Relaxed point defects in Tm3Au3Sb4 (I-43d)

Each is one defect in a periodic cell, named by the atoms that it adds and removes. Nearby atoms may have rearranged, and its site needn't be the most stable one. Unless it was free, the lattice is the bulk crystal's, which may come from another functional.

One Sb vacancy (Au18Sb23Tm18, charge +3), relaxed in r2SCAN:
59
Lattice="0 0 -9.8106 0 9.8106 0 14.7159 4.9053 -4.9053" pbc="T T T"
Sb 13.851 8.802 -13.793
Sb 11.4 13.102 -13.164
Tm 8.539 4.902 -12.262
Au 13.474 4.874 -12.228
Tm 10.966 9.818 -12.242
Sb 11.416 6.504 -11.423
Sb 8.177 8.249 -11.365
Tm 4.969 7.292 -11.058
Au 9.821 12.289 -11.032
Tm 14.668 7.377 -10.918
Sb 5.769 4.04 -10.688
Sb 13.852 10.669 -10.698
Sb 3.838 10.752 -10.637
Tm 2.493 3.814 -9.854
Au 7.379 6.126 -9.795
Au 2.526 8.566 -9.832
Au 12.237 8.598 -9.797
Tm 7.373 11.023 -9.799
Tm 12.231 13.476 -9.774
Sb 8.94 4.043 -8.929
Sb 10.663 10.691 -8.923
Au 4.921 2.447 -8.608
Tm 9.807 7.373 -8.553
Tm 0.008 7.274 -8.541
Sb 3.276 6.489 -8.204
Sb 13.137 6.472 -8.212
Sb 6.493 8.206 -8.205
Au 1.208 4.844 -7.373
Tm 6.123 4.885 -7.356
Au 11.047 4.895 -7.352
Tm 3.826 9.764 -7.375
Tm 13.509 9.848 -7.404
Au 8.585 9.789 -7.325
Sb 3.309 3.321 -6.54
Sb 6.509 11.399 -6.507
Sb 13.189 13.159 -6.461
Au 4.917 7.33 -6.125
Au 14.704 7.41 -6.127
Tm 9.833 12.246 -6.122
Sb 0.936 8.997 -5.969
Sb 8.944 5.786 -5.769
Sb 10.672 8.936 -5.735
Au 2.49 1.235 -5.006
Au 7.384 3.673 -4.925
Tm 2.457 6.099 -4.934
Tm 12.162 6.163 -4.92
Tm 7.336 8.617 -4.877
Au 12.335 10.992 -4.921
Sb 4.009 8.953 -4.075
Sb 5.777 5.767 -4.05
Tm 4.902 2.472 -3.726
Au 0.001 7.389 -3.74
Au 9.764 7.365 -3.643
Sb 1.622 3.26 -3.315
Sb 8.186 11.418 -3.285
Tm 1.295 9.817 -2.569
Au 3.683 4.904 -2.494
Au 6.042 9.828 -2.425
Sb 1.584 6.511 -1.621

One Sb vacancy (Au18Sb23Tm18, charge -3), relaxed in r2SCAN:
59
Lattice="0 0 -9.8106 0 9.8106 0 14.7159 4.9053 -4.9053" pbc="T T T"
Sb 13.854 8.894 -13.877
Sb 11.393 13.146 -13.079
Tm 8.612 4.907 -12.287
Au 13.52 5.039 -12.321
Tm 11.052 9.808 -12.282
Sb 8.219 8.236 -11.414
Sb 11.351 6.498 -11.319
Tm 4.892 7.359 -11.085
Tm 14.634 7.332 -11.041
Au 9.796 12.254 -11.021
Sb 5.783 4.003 -10.685
Sb 3.992 10.628 -10.687
Sb 13.85 10.695 -10.7
Tm 2.387 3.667 -9.908
Au 7.337 6.134 -9.822
Au 12.261 8.638 -9.797
Tm 7.338 11.026 -9.817
Tm 12.309 13.5 -9.797
Au 2.385 8.629 -9.726
Sb 8.92 4.05 -8.937
Sb 10.66 10.711 -8.914
Au 4.856 2.385 -8.61
Tm 9.806 7.357 -8.607
Tm 0.031 7.575 -8.559
Sb 3.381 6.445 -8.265
Sb 13.137 6.526 -8.236
Sb 6.47 8.225 -8.226
Au 1.197 4.945 -7.44
Tm 6.064 4.869 -7.393
Au 11.056 4.922 -7.366
Tm 3.587 9.712 -7.389
Au 8.577 9.799 -7.334
Tm 13.524 9.803 -7.322
Sb 3.216 3.239 -6.56
Sb 6.467 11.379 -6.496
Sb 13.149 13.159 -6.468
Au 4.911 7.349 -6.128
Tm 9.848 12.274 -6.097
Sb 8.949 5.787 -5.797
Sb 0.804 8.967 -5.81
Sb 10.708 8.961 -5.777
Au 2.407 1.192 -4.893
Au 7.372 3.675 -4.935
Tm 2.421 6.097 -4.946
Tm 12.451 6.148 -4.88
Tm 7.381 8.557 -4.898
Au 12.321 11.069 -4.885
Sb 5.785 5.764 -4.053
Sb 4.011 8.928 -4.045
Tm 4.879 2.412 -3.725
Au 9.88 7.338 -3.695
Au 0.03 7.348 -3.648
Sb 1.561 3.361 -3.36
Sb 8.24 11.39 -3.336
Au 3.71 4.856 -2.488
Au 6.128 9.83 -2.482
Tm 1.219 9.808 -2.282
Sb 1.656 6.476 -1.577
Au 0.111 2.351 -1.167

One Sb vacancy (Au18Sb23Tm18, charge -2, atomic moments summing to 0.7 μB), relaxed in r2SCAN:
59
Lattice="0 0 -9.8106 0 9.8106 0 14.7159 4.9053 -4.9053" pbc="T T T"
Sb 13.863 8.876 -13.888
Sb 11.398 13.14 -13.103
Tm 8.602 4.913 -12.286
Au 13.531 4.986 -12.307
Tm 11.04 9.825 -12.287
Sb 11.381 6.506 -11.369
Sb 8.224 8.241 -11.403
Tm 4.894 7.352 -11.078
Tm 14.648 7.342 -11.024
Au 9.804 12.268 -11.025
Sb 5.769 4.019 -10.683
Sb 3.965 10.643 -10.671
Sb 13.854 10.694 -10.699
Tm 2.386 3.665 -9.909
Au 7.346 6.138 -9.82
Au 12.255 8.632 -9.821
Tm 7.342 11.029 -9.812
Tm 12.308 13.503 -9.795
Au 2.406 8.618 -9.729
Sb 8.922 4.052 -8.944
Sb 10.663 10.71 -8.922
Au 4.866 2.398 -8.611
Tm 9.815 7.366 -8.592
Tm 0.033 7.464 -8.55
Sb 3.353 6.457 -8.244
Sb 13.124 6.533 -8.231
Sb 6.47 8.225 -8.226
Au 1.204 4.909 -7.42
Tm 6.079 4.874 -7.39
Au 11.052 4.914 -7.371
Tm 3.628 9.734 -7.368
Au 8.575 9.803 -7.337
Tm 13.514 9.807 -7.338
Sb 3.237 3.246 -6.557
Sb 6.47 11.387 -6.498
Sb 13.153 13.157 -6.461
Au 4.916 7.345 -6.128
Tm 9.843 12.277 -6.107
Sb 8.954 5.788 -5.79
Sb 0.834 8.96 -5.821
Sb 10.696 8.964 -5.778
Au 2.411 1.205 -4.893
Au 7.372 3.682 -4.932
Tm 2.424 6.115 -4.937
Tm 12.423 6.128 -4.892
Tm 7.372 8.574 -4.892
Au 12.318 11.053 -4.894
Sb 4.018 8.936 -4.05
Sb 5.779 5.77 -4.047
Tm 4.885 2.425 -3.72
Au 0.023 7.358 -3.655
Au 9.869 7.351 -3.695
Sb 1.552 3.352 -3.345
Sb 8.224 11.401 -3.326
Au 3.696 4.861 -2.492
Au 6.114 9.826 -2.455
Tm 1.22 9.808 -2.329
Sb 1.636 6.485 -1.576
Au 0.096 2.343 -1.174

One interstitial Sb atom (Au18Sb25Tm18, charge +1), relaxed in r2SCAN:
61
Lattice="0 0 -9.8106 0 9.8106 0 14.7159 4.9053 -4.9053" pbc="T T T"
Sb 13.843 8.98 -13.834
Tm 14.713 12.275 -13.488
Sb 11.357 13.172 -13.158
Tm 8.56 4.928 -12.292
Au 13.456 4.877 -12.293
Tm 10.98 9.813 -12.248
Sb 11.38 6.495 -11.403
Sb 8.222 8.217 -11.445
Tm 4.95 7.166 -11.282
Tm 14.674 7.352 -11.138
Au 9.905 12.347 -11.042
Sb 5.759 4.009 -10.715
Sb 13.764 10.705 -10.725
Au 7.315 6.126 -9.855
Au 2.397 8.615 -9.771
Au 12.29 8.587 -9.841
Tm 7.556 11.237 -9.778
Tm 12.282 13.515 -9.792
Tm 2.425 3.92 -9.727
Sb 4.964 9.741 -9.711
Sb 8.952 4.107 -8.965
Sb 0.824 0.908 -8.937
Sb 10.659 10.674 -8.948
Tm 9.848 7.367 -8.671
Au 4.913 2.523 -8.574
Au 14.655 12.079 -8.553
Sb 13.093 6.494 -8.232
Sb 3.267 6.522 -8.146
Sb 6.654 8.056 -8.067
Tm 6.049 4.882 -7.352
Au 11.008 4.963 -7.345
Au 8.594 9.815 -7.339
Tm 13.333 9.789 -7.312
Au 1.188 4.958 -7.247
Tm 3.414 9.853 -7.125
Sb 3.268 3.29 -6.507
Sb 6.54 11.437 -6.504
Sb 13.034 13.089 -6.503
Tm 9.839 12.277 -6.159
Au 14.676 7.404 -6.14
Au 4.888 7.469 -6.117
Sb 8.927 5.847 -5.81
Sb 10.677 8.967 -5.76
Sb 0.749 8.905 -5.722
Au 7.474 3.712 -4.958
Tm 2.467 6.224 -4.907
Tm 12.287 6.158 -4.903
Au 2.271 1.273 -4.792
Tm 7.378 8.673 -4.846
Au 12.232 11.054 -4.833
Sb 5.749 5.757 -4.133
Sb 3.993 9.015 -4.004
Tm 4.974 2.5 -3.884
Au 9.839 7.345 -3.697
Sb 1.364 3.531 -3.457
Sb 8.216 11.446 -3.264
Au 3.643 4.825 -2.52
Tm 0.936 9.648 -2.454
Au 6.122 9.854 -2.496
Sb 3.107 1.654 -1.693
Sb 1.629 6.526 -1.557

One interstitial Sb atom (Au18Sb25Tm18, charge +3), relaxed in r2SCAN:
61
Lattice="0 0 -9.8106 0 9.8106 0 14.7159 4.9053 -4.9053" pbc="T T T"
Sb 13.91 8.975 -13.862
Tm 14.702 12.281 -13.528
Sb 11.356 13.154 -13.181
Au 13.433 4.837 -12.266
Tm 8.571 4.932 -12.278
Tm 10.984 9.807 -12.262
Sb 11.394 6.472 -11.404
Sb 8.207 8.222 -11.437
Tm 4.941 7.155 -11.27
Tm 14.656 7.358 -11.149
Au 9.908 12.338 -11.043
Sb 5.755 3.994 -10.706
Sb 13.743 10.696 -10.744
Au 12.281 8.568 -9.85
Au 7.314 6.134 -9.849
Au 2.402 8.646 -9.822
Sb 4.916 9.803 -9.789
Tm 7.58 11.208 -9.788
Tm 12.272 13.492 -9.779
Tm 2.488 4.056 -9.652
Sb 8.944 4.104 -8.975
Sb 0.818 0.882 -8.873
Sb 10.667 10.662 -8.943
Tm 9.837 7.37 -8.656
Au 14.632 12.036 -8.574
Au 4.969 2.526 -8.544
Sb 13.101 6.489 -8.218
Sb 3.277 6.591 -8.123
Sb 6.611 8.099 -8.098
Au 11.005 4.95 -7.352
Tm 6.08 4.904 -7.337
Au 8.591 9.803 -7.338
Tm 13.315 9.772 -7.314
Au 1.194 5.002 -7.231
Tm 3.469 9.854 -7.125
Sb 3.291 3.34 -6.5
Sb 6.551 11.438 -6.484
Sb 13.052 13.083 -6.502
Tm 9.84 12.274 -6.155
Au 4.907 7.475 -6.084
Sb 8.926 5.833 -5.799
Sb 0.779 8.915 -5.758
Sb 10.666 8.963 -5.748
Au 7.457 3.714 -4.932
Tm 2.483 6.249 -4.912
Tm 12.268 6.162 -4.916
Au 2.305 1.296 -4.85
Tm 7.39 8.672 -4.842
Au 12.253 11.029 -4.841
Sb 5.727 5.724 -4.097
Sb 4.003 9.046 -3.98
Tm 4.993 2.446 -3.904
Au 9.831 7.335 -3.683
Sb 1.327 3.499 -3.49
Sb 8.23 11.446 -3.266
Au 3.623 4.744 -2.553
Tm 0.942 9.597 -2.601
Au 6.128 9.877 -2.476
Sb 1.654 6.535 -1.59
Sb 2.818 1.717 -1.511
Au 0.041 2.455 -1.231

One interstitial Sb atom (Au18Sb25Tm18, charge -1), relaxed in r2SCAN:
61
Lattice="0 0 -9.8106 0 9.8106 0 14.7159 4.9053 -4.9053" pbc="T T T"
Sb 13.822 8.972 -13.82
Tm 14.71 12.274 -13.467
Sb 11.37 13.17 -13.136
Tm 8.541 4.905 -12.276
Au 13.47 4.907 -12.292
Tm 10.969 9.823 -12.25
Sb 11.388 6.48 -11.365
Sb 8.194 8.197 -11.408
Tm 4.958 7.189 -11.279
Tm 14.66 7.403 -11.146
Au 9.885 12.344 -11.024
Sb 5.751 4.007 -10.741
Sb 13.768 10.733 -10.729
Tm 2.426 3.887 -9.795
Au 7.308 6.102 -9.845
Au 2.306 8.632 -9.784
Au 12.263 8.609 -9.849
Sb 4.913 9.752 -9.765
Tm 7.549 11.131 -9.754
Tm 12.278 13.536 -9.788
Sb 0.829 0.956 -8.964
Sb 8.934 4.068 -8.927
Sb 10.664 10.678 -8.934
Au 4.95 2.556 -8.587
Tm 9.837 7.338 -8.639
Au 14.655 12.154 -8.567
Sb 3.295 6.502 -8.201
Sb 13.058 6.507 -8.241
Sb 6.719 8.035 -8.008
Tm 6.084 4.894 -7.33
Au 1.201 4.976 -7.279
Au 11.003 4.951 -7.332
Au 8.633 9.822 -7.287
Tm 13.359 9.835 -7.345
Tm 3.475 9.858 -7.15
Sb 3.279 3.31 -6.534
Sb 6.522 11.374 -6.482
Sb 13.054 13.118 -6.481
Au 14.65 7.463 -6.163
Au 4.853 7.468 -6.138
Tm 9.851 12.271 -6.128
Sb 0.765 8.914 -5.752
Sb 8.95 5.802 -5.737
Sb 10.702 8.935 -5.728
Au 2.251 1.306 -4.856
Au 7.456 3.661 -4.947
Tm 12.296 6.146 -4.891
Tm 2.455 6.212 -4.907
Tm 7.4 8.564 -4.841
Au 12.247 11.054 -4.844
Sb 5.769 5.756 -4.135
Sb 3.951 8.985 -4.013
Tm 4.918 2.529 -3.88
Au 9.854 7.337 -3.645
Sb 1.332 3.53 -3.468
Sb 8.238 11.41 -3.272
Au 3.617 4.845 -2.559
Au 6.101 9.887 -2.58
Tm 0.927 9.79 -2.499
Sb 3.251 1.551 -1.61
Sb 1.607 6.545 -1.578

One interstitial Sb atom (Au18Sb25Tm18, charge +2, atomic moments summing to 0.7 μB), relaxed in r2SCAN:
61
Lattice="0 0 -9.8106 0 9.8106 0 14.7159 4.9053 -4.9053" pbc="T T T"
Sb 13.866 8.984 -13.849
Tm 14.705 12.284 -13.51
Sb 11.356 13.168 -13.169
Tm 8.567 4.929 -12.284
Au 13.449 4.867 -12.291
Tm 10.985 9.81 -12.257
Sb 11.388 6.488 -11.405
Sb 8.212 8.219 -11.439
Tm 4.941 7.147 -11.275
Tm 14.659 7.358 -11.151
Au 9.911 12.34 -11.045
Sb 5.771 4.003 -10.704
Sb 13.753 10.709 -10.723
Au 7.321 6.133 -9.848
Au 2.396 8.635 -9.814
Au 12.288 8.583 -9.845
Tm 7.571 11.223 -9.788
Tm 12.282 13.509 -9.792
Tm 2.428 3.984 -9.676
Sb 4.948 9.749 -9.74
Sb 8.95 4.104 -8.972
Sb 0.827 0.905 -8.917
Sb 10.664 10.671 -8.944
Tm 9.848 7.371 -8.664
Au 4.943 2.518 -8.56
Au 14.652 12.076 -8.557
Sb 13.096 6.494 -8.23
Sb 3.263 6.56 -8.136
Sb 6.638 8.066 -8.068
Tm 6.058 4.888 -7.342
Au 11.009 4.956 -7.349
Au 8.593 9.808 -7.339
Tm 13.329 9.785 -7.312
Au 1.183 4.986 -7.23
Tm 3.436 9.841 -7.126
Sb 3.272 3.312 -6.515
Sb 6.549 11.436 -6.496
Sb 13.051 13.094 -6.5
Tm 9.84 12.278 -6.162
Au 14.714 7.378 -6.139
Au 4.89 7.463 -6.093
Sb 8.926 5.84 -5.805
Sb 10.671 8.968 -5.755
Sb 0.758 8.905 -5.74
Au 7.463 3.711 -4.944
Tm 2.472 6.225 -4.901
Tm 12.28 6.163 -4.91
Au 2.272 1.284 -4.842
Tm 7.381 8.676 -4.84
Au 12.237 11.049 -4.841
Sb 5.729 5.726 -4.111
Sb 3.99 9.033 -3.99
Tm 4.972 2.455 -3.914
Au 9.833 7.341 -3.691
Sb 1.343 3.501 -3.465
Sb 8.22 11.445 -3.266
Au 3.633 4.758 -2.527
Tm 0.95 9.65 -2.524
Au 6.12 9.864 -2.479
Sb 3.028 1.714 -1.59
Sb 1.646 6.524 -1.576

One interstitial Sb atom (Au18Sb25Tm18, charge +4, atomic moments summing to 0.7 μB), relaxed in r2SCAN:
61
Lattice="0 0 -9.8106 0 9.8106 0 14.7159 4.9053 -4.9053" pbc="T T T"
Sb 13.81 8.99 -13.786
Tm 14.679 12.265 -13.481
Sb 11.378 13.188 -13.155
Tm 8.6 4.935 -12.298
Au 13.492 4.889 -12.286
Tm 10.988 9.813 -12.265
Sb 11.397 6.5 -11.418
Sb 8.212 8.23 -11.434
Tm 4.914 7.127 -11.253
Tm 14.654 7.341 -11.106
Au 9.906 12.333 -11.065
Sb 5.823 4.006 -10.656
Sb 13.775 10.735 -10.671
Au 7.343 6.166 -9.839
Au 2.386 8.565 -9.804
Au 12.289 8.601 -9.849
Tm 7.572 11.198 -9.833
Tm 12.285 13.518 -9.81
Sb 4.86 9.765 -9.75
Tm 2.27 3.869 -9.623
Sb 0.842 0.876 -8.972
Sb 8.928 4.1 -9.011
Sb 10.662 10.678 -8.968
Tm 9.857 7.39 -8.673
Au 4.831 2.47 -8.605
Au 14.682 12.154 -8.522
Sb 13.088 6.5 -8.248
Sb 3.278 6.517 -8.134
Sb 6.6 8.087 -8.077
Tm 6.031 4.879 -7.364
Au 10.999 4.951 -7.385
Au 8.593 9.802 -7.373
Tm 13.286 9.833 -7.319
Au 1.178 4.994 -7.207
Tm 3.386 9.786 -7.083
Sb 6.59 11.479 -6.606
Sb 3.244 3.264 -6.502
Sb 13.047 13.103 -6.49
Tm 9.869 12.271 -6.187
Au 4.909 7.411 -6.077
Au 14.602 7.414 -6.104
Sb 8.932 5.88 -5.837
Sb 10.657 8.978 -5.759
Sb 0.778 8.96 -5.646
Au 7.535 3.736 -4.995
Tm 12.23 6.132 -4.901
Tm 2.471 6.218 -4.881
Tm 7.395 8.722 -4.862
Au 12.234 11.06 -4.831
Au 2.312 1.275 -4.705
Tm 5.107 2.437 -4.114
Sb 5.707 5.668 -4.077
Sb 4.031 8.981 -3.985
Au 9.807 7.355 -3.694
Sb 1.277 3.492 -3.402
Sb 8.229 11.444 -3.301
Au 3.63 4.686 -2.496
Au 6.129 9.863 -2.461
Tm 0.941 9.7 -2.348
Sb 3.346 1.909 -1.817
Sb 1.641 6.458 -1.569

One interstitial Tm atom (Au18Sb24Tm19, charge +3, atomic moments summing to 1.6 μB), relaxed in r2SCAN:
61
Lattice="0 0 -9.8106 0 9.8106 0 14.7159 4.9053 -4.9053" pbc="T T T"
Sb 13.888 8.971 -13.942
Sb 11.325 13.125 -13.2
Au 13.471 4.846 -12.296
Tm 8.851 5.127 -12.317
Tm 11.461 9.772 -12.16
Sb 7.154 2.593 -12.04
Sb 11.469 6.557 -11.451
Sb 8.235 8.303 -11.445
Tm 4.896 7.416 -11.226
Tm 14.712 7.341 -11.124
Au 9.85 12.12 -11.136
Sb 4.114 10.609 -10.738
Sb 13.961 10.637 -10.673
Sb 5.476 4.313 -10.394
Au 7.388 6.159 -9.878
Au 2.491 8.553 -9.907
Tm 12.293 13.446 -9.867
Tm 2.414 3.521 -9.83
Au 12.357 8.58 -9.698
Tm 7.423 10.739 -9.573
Sb 9.01 4.093 -9.088
Sb 0.856 0.8 -8.986
Sb 10.636 10.638 -8.975
Tm 0.016 7.352 -8.668
Au 4.987 2.322 -8.579
Tm 9.811 7.41 -8.637
Sb 3.342 6.423 -8.378
Sb 13.229 6.461 -8.29
Sb 6.495 8.133 -8.184
Au 1.26 4.892 -7.464
Au 11.089 5.051 -7.521
Tm 3.616 9.755 -7.437
Tm 13.573 9.832 -7.35
Tm 6.286 4.856 -7.291
Au 8.585 9.704 -7.093
Sb 3.286 3.241 -6.599
Sb 13.117 13.147 -6.559
Tm 9.953 12.427 -6.511
Sb 6.54 11.36 -6.391
Au 4.733 7.25 -6.207
Sb 0.851 8.865 -5.856
Sb 9.075 5.78 -5.763
Sb 10.823 8.928 -5.843
Au 2.345 1.164 -5.004
Tm 7.167 8.124 -4.981
Au 12.217 11.089 -4.95
Au 7.6 3.596 -4.891
Tm 2.402 6.037 -4.95
Tm 12.292 6.094 -4.928
Sb 5.724 5.623 -4.143
Sb 3.993 8.936 -4.125
Tm 4.703 2.449 -3.991
Tm 8.836 10.741 -3.983
Au 0.036 7.372 -3.713
Au 9.874 7.604 -3.704
Sb 1.56 3.266 -3.351
Au 6.19 9.796 -2.702
Au 3.658 4.828 -2.532
Tm 1.203 9.771 -2.492
Sb 1.604 6.451 -1.656
Au 0.006 2.394 -1.251

One interstitial Tm atom (Au18Sb24Tm19, charge +4, atomic moments summing to 0.8 μB), loosely relaxed in r2SCAN:
61
Lattice="0 0 -9.8106 0 9.8106 0 14.7159 4.9053 -4.9053" pbc="T T T"
Sb 13.885 8.971 -13.942
Sb 11.316 13.102 -13.191
Au 13.465 4.845 -12.297
Tm 8.868 5.149 -12.274
Tm 11.465 9.777 -12.154
Sb 7.186 2.614 -12.056
Sb 11.476 6.564 -11.451
Sb 8.238 8.313 -11.449
Tm 4.897 7.42 -11.235
Tm 14.714 7.338 -11.124
Au 9.852 12.126 -11.123
Sb 4.121 10.611 -10.746
Sb 13.962 10.644 -10.677
Sb 5.466 4.329 -10.397
Au 7.379 6.174 -9.862
Au 2.496 8.551 -9.91
Tm 2.407 3.521 -9.833
Tm 12.296 13.456 -9.844
Au 12.365 8.583 -9.698
Tm 7.408 10.735 -9.575
Sb 9.009 4.111 -9.093
Sb 0.85 0.787 -8.996
Sb 10.633 10.635 -8.981
Tm 0.018 7.345 -8.674
Tm 9.82 7.419 -8.653
Au 4.989 2.323 -8.586
Sb 3.341 6.421 -8.375
Sb 13.208 6.457 -8.277
Sb 6.493 8.142 -8.175
Au 1.259 4.885 -7.467
Au 11.059 5.06 -7.478
Tm 3.611 9.754 -7.445
Tm 13.585 9.831 -7.356
Tm 6.264 4.856 -7.293
Au 8.591 9.704 -7.097
Sb 3.287 3.235 -6.601
Tm 9.969 12.418 -6.572
Sb 13.113 13.154 -6.561
Sb 6.547 11.351 -6.388
Au 4.724 7.251 -6.205
Sb 0.843 8.863 -5.859
Sb 10.819 8.917 -5.846
Sb 9.053 5.76 -5.702
Au 2.346 1.157 -5.011
Tm 2.396 6.033 -4.953
Tm 7.161 8.118 -4.985
Au 12.204 11.085 -4.978
Au 7.611 3.571 -4.883
Tm 12.311 6.109 -4.922
Sb 5.724 5.604 -4.156
Sb 4 8.941 -4.124
Tm 4.698 2.442 -3.991
Tm 8.843 10.729 -3.965
Au 0.04 7.37 -3.71
Au 9.881 7.607 -3.701
Sb 1.56 3.257 -3.36
Au 6.204 9.813 -2.705
Au 3.655 4.823 -2.541
Tm 1.211 9.771 -2.496
Sb 1.61 6.454 -1.658
Au 0.006 2.398 -1.257

One interstitial Tm atom (Au18Sb24Tm19, charge +2, atomic moments summing to 0.8 μB), relaxed in r2SCAN:
61
Lattice="0 0 -9.8106 0 9.8106 0 14.7159 4.9053 -4.9053" pbc="T T T"
Sb 13.885 8.96 -13.937
Sb 11.328 13.137 -13.203
Au 13.474 4.859 -12.293
Tm 8.837 5.123 -12.314
Tm 11.448 9.771 -12.165
Sb 7.14 2.605 -12.031
Sb 11.46 6.555 -11.453
Sb 8.237 8.302 -11.44
Tm 4.884 7.422 -11.219
Au 9.869 12.102 -11.147
Sb 4.086 10.609 -10.744
Sb 13.95 10.64 -10.673
Sb 5.472 4.31 -10.392
Au 7.383 6.153 -9.882
Au 2.476 8.545 -9.892
Tm 12.294 13.444 -9.877
Tm 2.426 3.51 -9.815
Au 12.36 8.574 -9.7
Tm 7.439 10.758 -9.577
Sb 9.005 4.08 -9.086
Sb 0.867 0.818 -8.967
Sb 10.67 10.647 -8.973
Tm 0.011 7.361 -8.656
Tm 9.803 7.413 -8.65
Au 5.017 2.314 -8.582
Sb 3.339 6.418 -8.374
Sb 13.242 6.454 -8.297
Sb 6.473 8.131 -8.201
Au 1.251 4.9 -7.457
Au 11.091 5.057 -7.529
Tm 3.623 9.759 -7.443
Tm 6.266 4.853 -7.297
Tm 13.577 9.831 -7.338
Au 8.59 9.706 -7.119
Sb 3.288 3.238 -6.605
Sb 13.12 13.154 -6.557
Tm 9.957 12.426 -6.506
Sb 6.549 11.344 -6.378
Tm -0.001 2.44 -6.209
Au 4.721 7.243 -6.203
Sb 0.85 8.869 -5.854
Sb 9.071 5.794 -5.788
Sb 10.819 8.941 -5.839
Au 2.352 1.161 -5.001
Tm 7.157 8.153 -4.987
Au 7.609 3.602 -4.917
Tm 2.399 6.029 -4.947
Tm 12.288 6.096 -4.927
Au 12.233 11.094 -4.943
Sb 5.731 5.626 -4.136
Sb 4 8.923 -4.112
Tm 4.722 2.444 -4.01
Tm 8.809 10.751 -3.975
Au 0.035 7.369 -3.712
Au 9.86 7.593 -3.711
Sb 1.562 3.261 -3.351
Au 6.19 9.792 -2.681
Au 3.662 4.811 -2.54
Tm 1.214 9.768 -2.491
Sb 1.608 6.443 -1.656
Au 0.013 2.391 -1.25

One interstitial Au atom (Au19Sb24Tm18, charge +1), loosely relaxed in r2SCAN:
61
Lattice="0 0 -9.8106 0 9.8106 0 14.7159 4.9053 -4.9053" pbc="T T T"
Sb 13.83 8.945 -13.844
Tm 14.711 12.26 -13.519
Sb 11.36 13.108 -13.156
Tm 8.568 4.982 -12.308
Au 13.464 4.84 -12.228
Tm 11.155 9.821 -12.099
Sb 8.216 8.241 -11.452
Sb 11.425 6.523 -11.409
Tm 4.866 7.362 -11.056
Au 9.834 12.317 -11.021
Sb 5.757 4.027 -10.673
Sb 4.016 10.691 -10.679
Sb 13.894 10.692 -10.671
Au 7.299 6.16 -9.858
Tm 2.458 3.655 -9.801
Au 2.451 8.595 -9.825
Tm 7.355 11.003 -9.759
Tm 12.271 13.478 -9.801
Au 12.347 8.59 -9.748
Sb 8.914 4.104 -8.987
Sb 0.825 0.849 -8.93
Sb 10.667 10.698 -8.945
Tm 9.786 7.355 -8.757
Au 4.929 2.428 -8.566
Sb 3.301 6.489 -8.263
Sb 13.202 6.468 -8.248
Sb 6.457 8.224 -8.227
Au 1.223 4.917 -7.401
Tm 6.077 4.924 -7.39
Au 11.034 5.02 -7.445
Au 8.607 9.734 -7.362
Tm 3.622 9.818 -7.379
Tm 13.607 9.855 -7.383
Sb 3.303 3.324 -6.498
Sb 6.513 11.355 -6.482
Sb 13.077 13.135 -6.522
Tm 9.792 12.434 -6.308
Tm 0.013 2.447 -6.17
Au 4.82 7.354 -6.157
Sb 10.983 8.665 -6.075
Sb 8.933 5.814 -5.797
Sb 0.877 8.947 -5.792
Au 7.343 3.716 -5
Au 2.437 1.239 -4.911
Tm 12.324 6.016 -4.897
Tm 2.437 6.109 -4.907
Tm 7.207 8.448 -4.896
Au 12.279 11.031 -4.933
Au 9.486 10.167 -4.576
Sb 5.712 5.757 -4.067
Sb 3.99 8.959 -4.045
Tm 4.851 2.481 -3.716
Au 0.041 7.403 -3.684
Au 9.887 7.361 -3.715
Sb 1.567 3.322 -3.313
Sb 7.968 11.649 -3.1
Tm 1.207 9.822 -2.453
Au 6.079 9.785 -2.454
Au 3.661 4.883 -2.432
Sb 1.588 6.497 -1.588
Au 0.01 2.457 -1.207

Sb in place of one Au atom (Au17Sb25Tm18, charge -2), relaxed in r2SCAN:
60
Lattice="0 0 -9.8106 0 9.8106 0 14.7159 4.9053 -4.9053" pbc="T T T"
Sb 13.863 8.918 -13.844
Sb 11.426 13.076 -13.046
Au 13.53 4.849 -12.259
Tm 11.046 9.755 -12.29
Tm 8.516 4.873 -12.222
Sb 11.406 6.361 -11.357
Sb 8.198 8.248 -11.359
Tm 4.937 7.337 -11.034
Au 9.748 12.246 -10.995
Sb 4.037 10.649 -10.772
Sb 5.733 4.058 -10.673
Sb 13.849 10.642 -10.685
Tm 7.177 11.051 -10.006
Au 12.304 8.473 -9.894
Tm 2.434 3.688 -9.791
Au 7.412 6.13 -9.784
Au 2.478 8.564 -9.846
Tm 12.305 13.471 -9.797
Sb 11.047 10.729 -9.062
Sb 0.881 0.832 -8.944
Sb 8.887 4.028 -8.885
Au 4.839 2.409 -8.63
Tm 0.04 7.309 -8.61
Tm 9.658 7.699 -8.412
Sb 3.324 6.468 -8.24
Sb 13.186 6.49 -8.219
Sb 6.413 8.171 -8.21
Au 11.011 5.069 -7.455
Sb 8.682 10.552 -7.54
Au 1.221 4.907 -7.363
Tm 6.036 4.868 -7.386
Tm 3.626 9.763 -7.358
Tm 13.494 9.778 -7.37
Sb 3.277 3.306 -6.494
Sb 13.116 13.149 -6.503
Sb 6.141 11.417 -6.362
Tm 0.032 2.432 -6.184
Au 4.895 7.317 -6.104
Tm 9.96 12.59 -5.91
Sb 8.91 5.82 -5.769
Sb 0.882 8.891 -5.784
Sb 10.841 8.712 -5.665
Tm 7.615 8.672 -5.246
Au 2.407 1.206 -4.897
Au 7.325 3.688 -4.913
Tm 2.46 6.065 -4.918
Tm 12.309 6.113 -4.88
Au 12.284 11.007 -4.923
Sb 3.964 8.899 -4.053
Sb 5.749 5.776 -4
Tm 4.846 2.432 -3.672
Au 0.053 7.314 -3.674
Au 9.788 7.259 -3.576
Sb 8.25 11.384 -3.367
Sb 1.553 3.304 -3.326
Au 6.156 9.721 -2.686
Tm 1.181 9.783 -2.456
Au 3.645 4.877 -2.436
Sb 1.572 6.453 -1.563
Au 0.051 2.443 -1.207
